Relaxed structures: P4/nmm ThOS(001) on Pm-3m BaSnO3(100)

5 cells of ThOS(001) on 5 of BaSnO3(100), with [1-20] along [012]; the film is strained by +3.9% and +3.9% in the plane and −3.9% along its normal. The learned potential PET-MAD placed the film on the substrate, for up to three pairs of terminations. DFT then relaxed up to 6 Å on each side of the interface, with the rest of the substrate held and the rest of the film rigid, and the same atoms of each slab alone.

The interface (25 Ba, 115 O, 40 S, 25 Sn and 40 Th atoms), relaxed in r2SCAN+rVV10:
245
Lattice="4.1233 8.2465 0 -8.2465 4.1233 0 0 0 60.48" pbc="T T F"
O -2.065 2.06 7.713
O -6.188 6.183 7.713
O -2.065 6.183 7.713
O 2.059 6.183 7.713
O -2.065 10.307 7.713
Ba -8.245 4.122 7.837
Ba -4.122 4.122 7.837
Ba 0.001 4.122 7.837
Ba -4.122 8.245 7.837
Ba 0.001 8.245 7.837
Sn -2.063 2.059 9.752
O 0 2.06 9.774
O -6.184 4.122 9.774
O -2.061 4.122 9.774
Sn -6.186 6.183 9.752
O -4.123 6.183 9.774
Sn -2.063 6.183 9.752
O 0 6.183 9.774
Sn 2.061 6.183 9.752
O -6.184 8.245 9.774
O -2.061 8.245 9.774
O 2.062 8.245 9.774
O -4.123 10.307 9.774
Sn -2.063 10.306 9.752
O 0 10.307 9.774
O -2.063 2.062 11.823
O -6.186 6.185 11.823
O -2.063 6.185 11.823
O 2.061 6.185 11.823
O -2.063 10.309 11.823
Ba -4.126 4.12 11.852
Ba -0.003 4.12 11.852
Ba -4.126 8.244 11.852
Ba -0.002 8.244 11.852
Ba 4.121 8.244 11.852
O -4.123 2.062 13.886
Sn -2.062 2.062 13.886
O 0 2.062 13.886
O -6.185 4.123 13.886
O -2.062 4.123 13.886
O 2.062 4.123 13.886
Sn -6.185 6.185 13.886
O -4.123 6.185 13.886
Sn -2.062 6.185 13.886
O 0 6.185 13.886
Sn 2.062 6.185 13.886
O -2.062 8.247 13.886
O 2.062 8.246 13.886
O -4.123 10.308 13.886
Sn -2.062 10.308 13.886
Ba 0 0 15.948
O -2.062 2.062 15.948
Ba -4.123 4.123 15.948
Ba 0 4.123 15.948
O -6.185 6.185 15.948
O -2.062 6.185 15.948
O 2.062 6.185 15.948
Ba -4.123 8.246 15.948
Ba 0 8.246 15.948
O -2.062 10.308 15.948
O -4.123 2.062 18.01
Sn -2.062 2.062 18.01
O 0 2.062 18.01
O -6.185 4.123 18.01
O -2.062 4.123 18.01
O 2.062 4.123 18.01
Sn -6.185 6.185 18.01
O -4.123 6.185 18.01
Sn -2.062 6.185 18.01
O 0 6.185 18.01
Sn 2.062 6.185 18.01
O -2.062 8.247 18.01
O 2.062 8.246 18.01
O -4.123 10.308 18.01
Sn -2.062 10.308 18.01
Ba 0 0 20.071
O -2.062 2.062 20.071
Ba -4.123 4.123 20.071
Ba 0 4.123 20.071
O -6.185 6.185 20.071
O -2.062 6.185 20.071
O 2.062 6.185 20.071
Ba -4.123 8.246 20.071
Ba 0 8.246 20.071
O -2.062 10.308 20.071
O -0.009 6.214 22.05
O -0.013 10.27 22.041
Sn -2.085 2.069 22.131
O -6.181 4.118 22.099
O -2.092 4.122 22.073
Sn -6.185 6.18 22.146
O -4.111 6.171 22.141
Sn -2.051 6.173 22.128
Sn 2.063 6.189 22.113
O -6.172 8.239 22.107
O 2.108 8.257 22.11
O -0.012 2.094 22.154
O -2.088 8.25 22.184
O -4.101 10.302 22.211
Sn -2.045 10.315 22.157
Ba -0.045 4.097 24.138
Ba -8.191 4.218 24.144
O 1.852 6.197 24.118
Ba -4.154 8.165 24.127
Ba 0.021 8.243 24.102
O -2.287 2.151 24.192
Ba -4.104 4.171 24.19
O -1.973 6.035 24.225
O -6.141 6.06 24.225
O -1.733 10.466 24.308
O 2.027 8.239 25.809
O -3.935 10.362 25.765
O -0.036 2.147 25.905
O 1.981 4.282 25.868
O -2.037 8.071 25.87
Sn 2.366 6.257 26.079
O -2.029 4.088 26.241
O -4.269 6.239 26.202
Sn -2.044 1.992 26.275
Sn -2.306 6.093 26.293
Sn -2.021 10.002 26.316
Sn -6.312 6.436 26.373
O -0.048 10.088 26.929
O -6.502 4.657 27.391
O 1.939 6.419 27.955
S -1.057 6.512 28.379
S -1.442 1.324 28.641
S -2.857 9.94 28.665
S -6.271 7.463 28.786
S -3.777 4.301 28.952
Th -6.651 4.676 29.553
Th -0.078 9.717 29.692
Th -0.995 3.886 29.878
Th 2.388 6.296 29.941
Th -3.446 7.094 29.944
O 1.063 8.011 30.955
O -1.735 8.355 31.037
O -4.203 11.722 31.01
O 0.249 2.23 31.102
O -2.59 2.594 31.142
O -5.47 2.952 31.072
O 0.642 5.118 31.056
O -4.59 8.778 31.111
O -2.139 5.546 31.165
O -5.089 5.918 31.165
Th -1.318 0.982 32.343
Th -3.864 4.237 32.341
Th -0.53 6.791 32.397
Th -6.347 7.505 32.38
Th -2.947 10.052 32.358
S -0.944 3.85 33.404
S -6.716 4.675 33.404
S 2.355 6.324 33.404
S -3.418 7.149 33.404
S -0.119 9.623 33.404
S -1.356 0.963 35.245
S -3.83 4.262 35.245
S -0.531 6.736 35.245
S -6.303 7.56 35.245
S -3.005 10.034 35.245
Th -0.944 3.846 36.289
Th -6.716 4.67 36.289
Th 2.355 6.32 36.289
Th -3.418 7.144 36.289
Th -0.119 9.618 36.289
O 0.293 2.198 37.567
O -2.594 2.611 37.568
O -5.479 3.023 37.567
O 0.704 5.085 37.568
O -2.181 5.497 37.567
O -5.068 5.909 37.568
O 1.118 7.971 37.567
O -1.77 8.383 37.568
O -4.655 8.796 37.567
O -4.244 11.682 37.568
Th -1.355 0.963 38.843
Th -3.829 4.261 38.843
Th -0.53 6.735 38.843
Th -6.303 7.56 38.843
Th -3.004 10.034 38.843
S -0.944 3.85 39.891
S -6.716 4.675 39.891
S 2.355 6.324 39.891
S -3.418 7.149 39.891
S -0.119 9.623 39.891
S -1.356 0.963 41.732
S -3.83 4.262 41.732
S -0.531 6.736 41.732
S -6.303 7.56 41.732
S -3.005 10.034 41.732
Th -0.944 3.846 42.775
Th -6.716 4.67 42.775
Th 2.355 6.32 42.775
Th -3.418 7.144 42.775
Th -0.119 9.618 42.775
O 0.293 2.198 44.054
O -2.594 2.611 44.055
O -5.479 3.023 44.054
O 0.704 5.085 44.055
O -2.181 5.497 44.054
O -5.068 5.909 44.055
O 1.118 7.971 44.054
O -1.77 8.383 44.055
O -4.655 8.796 44.054
O -4.244 11.682 44.055
Th -1.355 0.963 45.33
Th -3.829 4.261 45.33
Th -0.53 6.735 45.33
Th -6.303 7.56 45.33
Th -3.004 10.034 45.33
S -0.944 3.85 46.377
S -6.716 4.675 46.377
S 2.355 6.324 46.377
S -3.418 7.149 46.377
S -0.119 9.623 46.377
S -1.356 0.963 48.218
S -3.83 4.262 48.218
S -0.531 6.736 48.218
S -6.303 7.56 48.218
S -3.005 10.034 48.218
Th -0.949 3.844 49.261
Th -6.721 4.669 49.261
Th 2.35 6.318 49.261
Th -3.423 7.143 49.261
Th -0.124 9.617 49.261
O 0.291 2.197 50.518
O -2.595 2.608 50.517
O -5.482 3.022 50.518
O 0.704 5.082 50.517
O -2.183 5.495 50.518
O -5.069 5.906 50.517
O 1.115 7.969 50.518
O -1.77 8.38 50.517
O -4.657 8.794 50.518
O -4.244 11.679 50.517
Th -1.36 0.955 51.753
Th -3.834 4.254 51.753
Th -0.536 6.728 51.753
Th -6.308 7.552 51.753
Th -3.01 10.026 51.753
S -0.953 3.851 52.832
S -6.725 4.676 52.832
S 2.346 6.325 52.832
S -3.427 7.15 52.832
S -0.128 9.624 52.832

The strained slab of P4/nmm ThOS(001) alone (40 O, 40 S and 40 Th atoms), relaxed in r2SCAN+rVV10:
120
Lattice="4.1233 8.2465 0 -8.2465 4.1233 0 0 0 38.4" pbc="T T F"
S -1.391 0.998 7.133
S -3.865 4.296 7.133
S -0.566 6.77 7.133
S -6.339 7.595 7.133
S -3.04 10.069 7.133
Th -0.978 3.881 8.231
Th -6.751 4.706 8.231
Th 2.32 6.355 8.231
Th -3.452 7.18 8.231
Th -0.154 9.654 8.231
O 0.259 2.233 9.496
O -2.628 2.646 9.496
O -5.514 3.058 9.496
O 0.671 5.12 9.496
O -2.215 5.532 9.496
O -5.102 5.944 9.496
O 1.084 8.006 9.496
O -1.803 8.418 9.496
O -4.689 8.831 9.496
O -4.277 11.717 9.496
Th -1.39 0.996 10.756
Th -3.864 4.295 10.756
Th -0.566 6.769 10.756
Th -6.338 7.593 10.756
Th -3.04 10.067 10.756
S -0.978 3.883 11.795
S -6.751 4.708 11.795
S 2.321 6.357 11.795
S -3.452 7.182 11.795
S -0.153 9.656 11.795
S -1.39 0.996 13.636
S -3.864 4.295 13.636
S -0.565 6.769 13.636
S -6.337 7.593 13.636
S -3.039 10.067 13.636
Th -0.978 3.879 14.679
Th -6.75 4.703 14.679
Th 2.321 6.353 14.679
Th -3.452 7.177 14.679
Th -0.153 9.651 14.679
O 0.259 2.231 15.958
O -2.628 2.644 15.959
O -5.513 3.056 15.958
O 0.67 5.118 15.959
O -2.215 5.53 15.958
O -5.102 5.942 15.959
O 1.084 8.004 15.958
O -1.803 8.416 15.959
O -4.689 8.828 15.958
O -4.277 11.715 15.959
Th -1.389 0.996 17.234
Th -3.863 4.294 17.234
Th -0.564 6.768 17.234
Th -6.337 7.593 17.234
Th -3.038 10.067 17.234
S -0.978 3.883 18.281
S -6.751 4.708 18.281
S 2.321 6.357 18.281
S -3.452 7.182 18.281
S -0.153 9.656 18.281
S -1.39 0.996 20.122
S -3.864 4.295 20.122
S -0.565 6.769 20.122
S -6.337 7.593 20.122
S -3.039 10.067 20.122
Th -0.978 3.879 21.166
Th -6.75 4.703 21.166
Th 2.321 6.353 21.166
Th -3.452 7.177 21.166
Th -0.153 9.651 21.166
O 0.259 2.231 22.444
O -2.628 2.644 22.445
O -5.513 3.056 22.444
O 0.67 5.118 22.445
O -2.215 5.53 22.444
O -5.102 5.942 22.445
O 1.084 8.004 22.444
O -1.803 8.416 22.445
O -4.689 8.828 22.444
O -4.277 11.715 22.445
Th -1.389 0.996 23.721
Th -3.863 4.294 23.721
Th -0.564 6.768 23.721
Th -6.337 7.593 23.721
Th -3.038 10.067 23.721
S -0.978 3.883 24.768
S -6.751 4.708 24.768
S 2.321 6.357 24.768
S -3.452 7.182 24.768
S -0.153 9.656 24.768
S -1.39 0.996 26.609
S -3.864 4.295 26.609
S -0.565 6.769 26.609
S -6.337 7.593 26.609
S -3.039 10.067 26.609
Th -0.983 3.877 27.652
Th -6.755 4.702 27.652
Th 2.316 6.351 27.652
Th -3.457 7.176 27.652
Th -0.158 9.65 27.652
O 0.257 2.23 28.908
O -2.629 2.64 28.908
O -5.516 3.054 28.908
O 0.67 5.114 28.908
O -2.217 5.528 28.908
O -5.103 5.939 28.908
O 1.081 8.002 28.908
O -1.804 8.413 28.908
O -4.691 8.827 28.908
O -4.278 11.712 28.908
Th -1.394 0.988 30.144
Th -3.868 4.287 30.144
Th -0.57 6.761 30.144
Th -6.342 7.585 30.144
Th -3.044 10.059 30.144
S -0.987 3.884 31.222
S -6.759 4.709 31.222
S 2.312 6.358 31.222
S -3.461 7.183 31.222
S -0.162 9.657 31.222

The interface (25 Ba, 115 O, 40 S, 25 Sn and 40 Th atoms), relaxed in r2SCAN+rVV10:
245
Lattice="4.1233 8.2465 0 -8.2465 4.1233 0 0 0 60.48" pbc="T T F"
Sn -2.063 2.06 7.342
O -0.001 2.059 7.323
O -6.182 4.122 7.323
O -2.059 4.122 7.323
Sn -6.187 6.184 7.342
O -4.124 6.182 7.323
Sn -2.063 6.184 7.342
O -0.001 6.182 7.323
Sn 2.06 6.184 7.342
O -6.182 8.245 7.323
O -2.059 8.245 7.323
O 2.064 8.245 7.323
O -4.124 10.306 7.323
Sn -2.063 10.307 7.342
O -0.001 10.306 7.323
Ba -4.125 4.12 9.314
Ba -0.002 4.12 9.314
Ba -4.125 8.243 9.314
Ba -0.002 8.243 9.314
Ba 4.122 8.243 9.314
O -2.062 2.061 9.368
O -6.185 6.184 9.368
O -2.062 6.184 9.368
O 2.062 6.184 9.368
O -2.062 10.307 9.368
O -4.123 2.061 11.424
Sn -2.061 2.06 11.43
O 0.001 2.061 11.424
O -6.183 4.122 11.425
O -2.059 4.122 11.425
Sn -6.184 6.183 11.43
O -4.123 6.184 11.424
Sn -2.061 6.183 11.43
O 0.001 6.184 11.424
Sn 2.062 6.183 11.43
O -6.183 8.245 11.425
O -2.059 8.245 11.425
O 2.064 8.245 11.425
O -4.122 10.308 11.424
Sn -2.061 10.306 11.43
Ba 0 0 13.484
O -2.062 2.062 13.484
Ba -4.123 4.123 13.484
Ba 0 4.123 13.484
O -6.185 6.185 13.484
O -2.062 6.185 13.484
O 2.062 6.185 13.484
Ba -4.123 8.246 13.484
Ba 0 8.246 13.484
O -2.062 10.308 13.484
O -4.123 2.062 15.546
Sn -2.062 2.062 15.546
O 0 2.062 15.546
O -6.185 4.123 15.546
O -2.062 4.123 15.546
O 2.062 4.123 15.546
Sn -6.185 6.185 15.546
O -4.123 6.185 15.546
Sn -2.062 6.185 15.546
O 0 6.185 15.546
Sn 2.062 6.185 15.546
O -2.062 8.247 15.546
O 2.062 8.246 15.546
O -4.123 10.308 15.546
Sn -2.062 10.308 15.546
Ba 0 0 17.608
O -2.062 2.062 17.608
Ba -4.123 4.123 17.608
Ba 0 4.123 17.608
O -6.185 6.185 17.608
O -2.062 6.185 17.608
O 2.062 6.185 17.608
Ba -4.123 8.246 17.608
Ba 0 8.246 17.608
O -2.062 10.308 17.608
O -4.123 2.062 19.669
Sn -2.062 2.062 19.669
O 0 2.062 19.669
O -6.185 4.123 19.669
O -2.062 4.123 19.669
O 2.062 4.123 19.669
Sn -6.185 6.185 19.669
O -4.123 6.185 19.669
Sn -2.062 6.185 19.669
O 0 6.185 19.669
Sn 2.062 6.185 19.669
O -2.062 8.247 19.669
O 2.062 8.246 19.669
O -4.123 10.308 19.669
Sn -2.062 10.308 19.669
Ba 0 0 21.715
O -2.053 2.049 21.735
Ba -4.124 4.122 21.71
Ba 0.001 4.123 21.711
O -6.2 6.178 21.734
O -2.06 6.184 21.719
O 2.073 6.194 21.735
Ba -4.125 8.248 21.71
Ba 0.001 8.248 21.711
O -2.069 10.322 21.733
O -4.126 6.173 23.743
O -2.073 8.25 23.744
O -4.123 2.063 23.781
Sn -2.064 2.072 23.817
O 0.006 2.05 23.816
O -6.198 4.117 23.81
O -2.048 4.123 23.751
O 2.059 4.123 23.78
Sn -6.176 6.186 23.815
Sn -2.062 6.187 23.789
O 0.002 6.199 23.752
Sn 2.052 6.184 23.817
O 2.072 8.255 23.819
O -4.132 10.321 23.812
Sn -2.061 10.3 23.814
Ba -0.001 0.004 25.721
Ba -4.141 4.136 25.718
Ba -0.014 4.108 25.724
Ba 0.015 8.235 25.724
Ba -4.112 8.265 25.716
O -2.066 6.194 25.808
O -2.062 2.112 25.867
O -6.136 6.182 25.861
O 2.014 6.181 25.865
O -2.062 10.262 25.86
S 0.418 2.838 28.99
S -5.281 3.689 28.994
S -1.997 6.104 29.017
S 1.265 8.548 28.991
S -4.439 9.383 28.995
Th -2.405 3.228 30.074
Th 0.876 5.712 30.076
Th -4.893 6.513 30.081
Th -1.604 8.998 30.081
Th -4.069 12.3 30.147
O -6.131 8.174 31.349
O 0.053 10.237 31.349
O -1.19 1.569 31.354
O -0.769 4.46 31.37
O -3.659 4.878 31.368
O -6.551 5.297 31.354
O 2.535 6.931 31.352
O -0.354 7.351 31.367
O -3.242 7.764 31.366
O -2.824 10.656 31.352
Th 0.467 2.83 32.624
Th -5.29 3.639 32.623
Th -2.006 6.112 32.609
Th 1.278 8.589 32.623
Th -4.483 9.398 32.623
S -2.42 3.227 33.658
S 0.879 5.701 33.658
S -4.894 6.526 33.658
S -1.595 9 33.658
S -4.069 12.298 33.658
S 0.467 2.814 35.499
S -5.305 3.639 35.499
S -2.007 6.113 35.499
S 1.292 8.587 35.499
S -4.481 9.411 35.499
Th -2.42 3.223 36.543
Th 0.879 5.697 36.543
Th -4.894 6.521 36.543
Th -1.595 8.995 36.543
Th -4.069 12.294 36.543
O -1.183 1.575 37.821
O -0.771 4.462 37.822
O -3.657 4.874 37.821
O -6.544 5.286 37.822
O 2.527 6.936 37.822
O -0.358 7.348 37.821
O -3.245 7.76 37.822
O -6.131 8.172 37.821
O 0.053 10.234 37.822
O -2.832 10.646 37.821
Th 0.468 2.813 39.097
Th -5.304 3.638 39.097
Th -2.006 6.112 39.097
Th 1.293 8.586 39.097
Th -4.48 9.411 39.097
S -2.42 3.227 40.145
S 0.879 5.701 40.145
S -4.894 6.526 40.145
S -1.595 9 40.145
S -4.069 12.298 40.145
S 0.467 2.814 41.986
S -5.305 3.639 41.986
S -2.007 6.113 41.986
S 1.292 8.587 41.986
S -4.481 9.411 41.986
Th -2.42 3.223 43.029
Th 0.879 5.697 43.029
Th -4.894 6.521 43.029
Th -1.595 8.995 43.029
Th -4.069 12.294 43.029
O -1.183 1.575 44.308
O -0.771 4.462 44.309
O -3.657 4.874 44.308
O -6.544 5.286 44.309
O 2.527 6.936 44.309
O -0.358 7.348 44.308
O -3.245 7.76 44.309
O -6.131 8.172 44.308
O 0.053 10.234 44.309
O -2.832 10.646 44.308
Th 0.468 2.813 45.584
Th -5.304 3.638 45.584
Th -2.006 6.112 45.584
Th 1.293 8.586 45.584
Th -4.48 9.411 45.584
S -2.42 3.227 46.631
S 0.879 5.701 46.631
S -4.894 6.526 46.631
S -1.595 9 46.631
S -4.069 12.298 46.631
S 0.467 2.814 48.472
S -5.305 3.639 48.472
S -2.007 6.113 48.472
S 1.292 8.587 48.472
S -4.481 9.411 48.472
Th -2.424 3.221 49.515
Th 0.874 5.695 49.515
Th -4.898 6.52 49.515
Th -1.6 8.994 49.515
Th -4.074 12.292 49.515
O -1.185 1.574 50.772
O -0.772 4.458 50.771
O -3.659 4.872 50.772
O -6.544 5.283 50.771
O 2.527 6.932 50.771
O -0.361 7.346 50.772
O -3.246 7.757 50.771
O -6.133 8.171 50.772
O 0.053 10.231 50.771
O -2.834 10.645 50.772
Th 0.463 2.806 52.007
Th -5.31 3.631 52.007
Th -2.011 6.105 52.007
Th 1.287 8.579 52.007
Th -4.485 9.403 52.007
S -2.429 3.228 53.086
S 0.87 5.702 53.086
S -4.902 6.527 53.086
S -1.604 9.001 53.086
S -4.078 12.3 53.086
